Relaxed surfaces of As2Sb6BiAl5Ga4 (P1)

Miller indices refer to the conventional cell with roughly a = 7.4 Å, b = 6.1 Å, c = 12.8 Å, alpha = 90.0°, beta = 106.8°, gamma = 65.9°. A slab's termination, or an adsorbate's site, needn't be the most stable one. Unless it was free, the lattice is the bulk crystal's, which may come from another functional.

A (100) slab (10 Al, 4 As, 2 Bi, 8 Ga and 12 Sb atoms), relaxed in r2SCAN with the first 12 atoms held:
36
Lattice="6.0632 0 0 0.004 12.8804 0 0 0 25.2998" pbc="T T F"
Ga 4.537 6.46 11.412
Sb 0.013 4.293 11.525
Sb 0.009 8.6 11.504
Ga 4.535 10.747 11.527
Sb 0.008 0.014 11.562
Al 4.482 2.142 11.636
Ga 1.633 0.087 13.674
As 3.032 2.149 13.663
Al 1.575 4.164 13.698
Bi 3.038 6.459 13.672
Sb 3.046 10.72 13.715
Al 1.381 8.624 13.787
Bi 0.216 4.327 6.874
Sb 0.153 8.577 7.024
As 0.156 12.872 7.133
Al 5.069 2.037 7.771
Al 4.844 6.451 7.83
Ga 5.077 10.829 7.787
Al 1.393 0.023 9.258
Ga 1.532 4.379 9.304
Al 1.575 8.479 9.308
Sb 3.003 2.154 9.411
As 2.997 6.424 9.426
Sb 2.994 10.754 9.365
Sb 6.031 0.023 15.761
Al 4.388 2.148 15.789
Sb 6.015 4.283 15.816
As 6.028 8.605 15.822
Ga 4.611 6.551 15.911
Al 4.592 10.644 15.914
Ga 1.862 8.602 17.363
Ga 1.944 0.023 17.463
Al 1.981 4.28 17.472
Sb 3.27 2.129 18.238
Sb 3.208 6.509 18.198
Sb 3.175 10.708 18.208

A (100) slab (10 Al, 4 As, 2 Bi, 8 Ga and 12 Sb atoms), relaxed in r2SCAN with the first 12 atoms held:
36
Lattice="6.0632 0 0 0.004 12.8804 0 0 0 25.333" pbc="T T F"
Al 1.4 0.012 11.537
Al 1.646 8.495 11.646
Sb 3.048 10.771 11.592
Sb 3.03 2.122 11.659
Ga 1.631 4.375 11.658
As 3.042 6.435 11.67
Ga 4.537 6.46 13.663
Sb 0.008 0.014 13.813
Sb 0.013 4.293 13.777
Sb 0.009 8.6 13.755
Ga 4.535 10.747 13.779
Al 4.482 2.142 13.888
Sb 3.208 2.077 7.101
Sb 3.279 6.477 7.064
Sb 3.208 10.778 7.125
Ga 2.015 4.311 7.796
Ga 1.946 8.582 7.833
Al 1.846 12.879 7.964
Al 4.547 1.994 9.435
Ga 4.598 10.823 9.422
Bi 6.02 4.308 9.505
Al 4.365 6.495 9.533
As 6.025 12.869 9.515
Sb 6.04 8.588 9.55
As 2.994 2.151 15.899
Bi 2.996 6.439 15.921
Ga 1.564 0.094 16.002
Al 1.497 4.15 16.038
Sb 3.003 10.739 15.956
Al 1.361 8.631 16.076
Al 4.854 2.152 17.494
Ga 5.109 6.542 17.586
Al 5.081 10.646 17.566
As 0.173 8.609 18.23
Sb 0.189 0.039 18.3
Sb 0.154 4.261 18.366

A (32-3) slab (25 Al, 10 As, 5 Bi, 20 Ga and 30 Sb atoms), relaxed in r2SCAN with the first 18 atoms held:
90
Lattice="12.8726 0 0 0.0055 18.1957 0 0 0 23.2977" pbc="T T F"
Al 1.352 17.672 11.52
Ga 8.508 1.578 11.588
Sb 12.194 7.056 11.643
Ga 4.281 7.562 11.64
Sb 6.421 9.109 11.644
Al 11.583 9.648 11.634
As 0.716 11.118 11.641
Al 7.155 15.48 11.623
Sb 3.529 1.033 11.652
Sb 10.733 3.035 11.652
Sb 5.047 5.028 11.667
Al 5.84 11.716 11.695
As 7.897 13.117 11.666
Al 0.05 13.52 11.65
Sb 2.16 15.134 11.674
Bi 9.291 17.177 11.657
Ga 2.822 3.587 11.771
Ga 9.986 5.593 11.778
Sb 5.215 5.013 7.036
Bi 8.098 12.988 7.015
Sb 3.747 0.935 7.123
Sb 10.894 2.941 7.098
Sb 0.965 10.956 7.123
Sb 2.245 15.149 7.081
Sb 9.465 17.217 7.1
As 12.318 7.027 7.221
As 6.586 9.027 7.244
Ga 3.308 3.414 7.841
Al 6.098 11.322 7.838
Al 0.375 13.427 7.812
Ga 7.572 15.523 7.806
Al 10.589 5.461 7.867
Al 4.809 7.506 7.886
Al 11.883 9.334 7.858
Ga 1.763 17.593 7.949
Ga 8.9 1.445 7.965
Al 0.619 6.562 9.338
Al 12.149 2.424 9.42
Al 6.361 4.396 9.387
Ga 7.765 8.657 9.397
Ga 3.511 14.683 9.397
Al 10.818 16.769 9.389
As 12.843 0.017 9.516
Al 5.065 0.606 9.46
As 7.117 2.032 9.545
Sb 1.413 4.025 9.542
Bi 8.535 6.055 9.51
Sb 2.805 8.102 9.498
Sb 9.99 10.124 9.509
Sb 4.274 12.14 9.548
Ga 9.193 12.673 9.537
Sb 11.411 14.155 9.531
Sb 5.696 16.188 9.502
Ga 2.061 10.656 9.563
Al 2.032 10.653 13.741
Sb 0.004 0.02 13.778
Sb 7.117 2.029 13.8
As 1.38 4.037 13.777
As 8.543 6.045 13.781
Sb 2.796 8.082 13.771
Bi 9.979 10.118 13.796
Sb 4.255 12.159 13.804
Ga 9.177 12.727 13.814
Sb 11.417 14.171 13.796
Sb 5.718 16.184 13.804
Ga 4.92 0.53 13.872
Al 12.198 2.604 13.888
Al 6.488 4.623 13.919
Al 0.694 6.435 13.88
Al 7.817 8.429 13.861
Ga 3.519 14.706 13.965
Ga 10.693 16.73 13.958
Al 3.157 3.384 15.33
Al 9.039 1.198 15.417
Ga 10.289 5.446 15.388
Al 1.89 17.417 15.436
Ga 4.688 7.457 15.464
Ga 11.943 9.488 15.513
Ga 6.142 11.483 15.498
Al 0.504 13.583 15.456
Al 7.666 15.617 15.474
As 2.288 15.114 16.077
As 9.484 17.105 16.092
Sb 3.719 0.948 16.233
Sb 5.103 4.98 16.197
Sb 12.286 6.962 16.195
Sb 6.652 8.999 16.232
Sb 1.022 11.1 16.201
Sb 8.076 13.117 16.226
Bi 10.915 2.974 16.321

A (10-6) slab (25 Al, 10 As, 5 Bi, 20 Ga and 30 Sb atoms), relaxed in r2SCAN with the first 18 atoms held:
90
Lattice="6.0632 0 0 0.0036 38.6004 0 0 0 23.2629" pbc="T T F"
Al 1.579 32.131 11.523
As 0.011 4.244 11.649
Al 1.646 10.7 11.562
Sb 0.014 12.813 11.639
Al 1.454 27.759 11.649
Sb 6.065 29.988 11.63
Ga 1.505 2.25 11.674
Al 1.381 6.308 11.689
Sb 0.009 8.591 11.667
Ga 1.504 15.001 11.667
Sb 0.016 17.188 11.692
Ga 1.636 19.288 11.739
Sb 0.011 21.4 11.668
Al 1.403 23.676 11.667
As 0.004 25.732 11.655
Sb 0.016 34.303 11.653
Ga 1.635 36.423 11.736
Bi 0.01 38.59 11.672
Bi 5.895 12.851 7.009
Sb 5.858 21.388 7.035
Sb 5.806 4.17 7.057
Sb 5.898 8.636 7.125
Sb 5.836 25.703 7.11
Sb 5.941 30.085 7.144
Sb 5.916 34.275 7.094
As 5.941 38.587 7.228
As 5.926 17.153 7.254
Al 1.052 2.024 7.846
Al 1.033 6.354 7.775
Al 1.124 23.543 7.805
Ga 1.237 10.719 7.931
Ga 1.031 15.123 7.892
Al 1.011 19.196 7.877
Ga 1.075 27.847 7.852
Al 0.976 36.532 7.909
Ga 1.222 32.197 7.955
Al 4.652 38.558 9.327
Al 4.519 12.755 9.431
Al 4.696 17.149 9.388
Ga 4.623 21.418 9.418
Al 4.513 30.119 9.436
Al 4.554 34.202 9.411
Sb 3.086 2.126 9.523
Ga 4.717 4.234 9.511
Bi 3.076 6.419 9.519
Ga 4.57 8.711 9.454
As 3.088 10.717 9.538
Sb 3.083 15.012 9.516
Sb 3.081 19.265 9.51
Ga 4.681 25.728 9.531
Sb 3.078 27.86 9.527
As 3.092 32.174 9.535
Sb 3.075 36.415 9.492
Sb 3.083 23.593 9.561
Sb 3.092 2.126 13.806
Al 4.708 4.258 13.774
Sb 3.093 6.404 13.763
Sb 3.073 10.755 13.819
Sb 3.079 14.998 13.824
As 3.089 19.27 13.778
Sb 3.075 23.555 13.763
Al 4.68 25.703 13.767
Sb 3.09 27.861 13.778
Bi 3.071 32.165 13.823
As 3.094 36.404 13.774
Ga 4.606 8.598 13.91
Ga 4.671 12.866 13.911
Al 4.539 17.244 13.909
Al 4.529 21.302 13.874
Ga 4.692 29.988 13.909
Ga 4.606 34.416 13.908
Al 4.507 38.451 13.937
Al 1.203 19.234 15.33
Al 0.999 14.883 15.429
Al 1.228 36.381 15.357
Ga 1.067 2.138 15.459
Ga 1.147 6.457 15.511
Al 1.007 10.838 15.457
Ga 1.099 23.575 15.478
Ga 1.093 27.973 15.477
Al 0.941 32.047 15.473
As 5.888 12.865 16.072
As 5.9 29.969 16.074
Sb 5.873 4.306 16.204
Sb 5.917 17.14 16.212
Sb 5.929 21.35 16.175
Sb 5.952 38.504 16.208
Sb 5.882 8.607 16.268
Bi 5.825 25.768 16.309
Sb 5.89 34.326 16.254

A (02-3) slab (25 Al, 10 As, 5 Bi, 20 Ga and 30 Sb atoms), relaxed in r2SCAN with the first 18 atoms held:
90
Lattice="7.4297 0 0 -0.0345 31.5307 0 0 0 23.3001" pbc="T T F"
Al 3.746 28.79 11.519
Sb 6.209 3.516 11.63
Al 1.309 4.34 11.553
Sb 3.75 10.523 11.635
As 6.217 14.017 11.642
Al 3.712 18.528 11.619
Al 6.048 21.814 11.629
Sb 1.276 6.995 11.651
Al 6.223 11.529 11.695
Ga 1.131 14.861 11.715
Sb 1.231 17.519 11.665
As 3.694 21.014 11.661
Sb 6.153 24.495 11.705
Ga 1.217 25.375 11.652
Sb 1.202 28.015 11.679
Bi 3.696 31.514 11.668
Ga 6.289 0.869 11.766
Ga 3.789 7.875 11.781
Bi 1.071 28.162 7.025
Sb 3.624 0.075 7.077
Sb 6.122 3.659 7.094
Sb 1.172 7.125 7.086
Sb 5.959 14.149 7.132
Sb 5.944 24.623 7.071
As 3.651 10.572 7.213
As 1.079 17.582 7.233
Sb 3.46 21.071 7.162
Ga 5.768 11.609 7.848
Al 0.855 15.239 7.824
Ga 5.781 22.111 7.832
Al 0.837 25.582 7.829
Al 5.863 1.171 7.897
Ga 1.002 4.635 7.945
Al 3.431 8.253 7.904
Al 3.219 18.525 7.861
Ga 3.44 29.115 7.966
Al 2.56 11.234 9.319
Al 2.544 0.985 9.371
Al 4.878 4.281 9.403
Ga 0.069 7.829 9.425
Al 0.077 18.33 9.359
As 2.508 3.488 9.511
Sb 0.013 10.483 9.509
Bi 2.505 13.955 9.52
Sb 4.987 17.492 9.498
Sb 0.024 20.99 9.507
Sb 2.524 24.505 9.531
Al 5.01 25.499 9.453
As 4.991 28.002 9.513
Ga 7.368 28.827 9.466
Sb 4.992 6.953 9.582
Ga 5.078 14.84 9.572
Ga 2.557 21.84 9.57
Sb 0.029 31.506 9.576
Al 5.07 14.757 13.738
Sb 2.528 3.46 13.754
As 5.004 6.957 13.784
Sb 0.032 10.464 13.804
Sb 2.516 13.969 13.817
Bi 4.99 17.487 13.811
Sb 0.031 21.024 13.779
Al 2.579 21.833 13.759
Sb 2.503 24.496 13.818
Sb 4.972 28.018 13.771
As 0.018 31.519 13.801
Al 5.027 4.445 13.876
Al 7.365 7.781 13.869
Ga 2.54 11.311 13.897
Ga 0.116 18.382 13.947
Al 0.024 29.018 13.91
Ga 2.423 0.796 13.958
Ga 5.012 25.369 13.958
Al 5.897 1.031 15.342
Al 3.484 8.082 15.325
Ga 0.912 4.639 15.444
Al 0.943 15.304 15.448
Al 5.834 22.25 15.448
Al 0.716 25.582 15.429
Ga 5.909 11.674 15.514
Ga 3.267 18.631 15.519
Ga 3.281 29.09 15.471
As 1.12 17.648 16.089
As 6.03 24.59 16.081
Sb 3.594 0.046 16.247
Sb 1.158 7.135 16.178
Sb 3.639 10.565 16.227
Sb 6.07 14.205 16.179
Sb 3.521 21.17 16.192
Bi 6.03 3.582 16.321
Sb 0.986 28.1 16.251
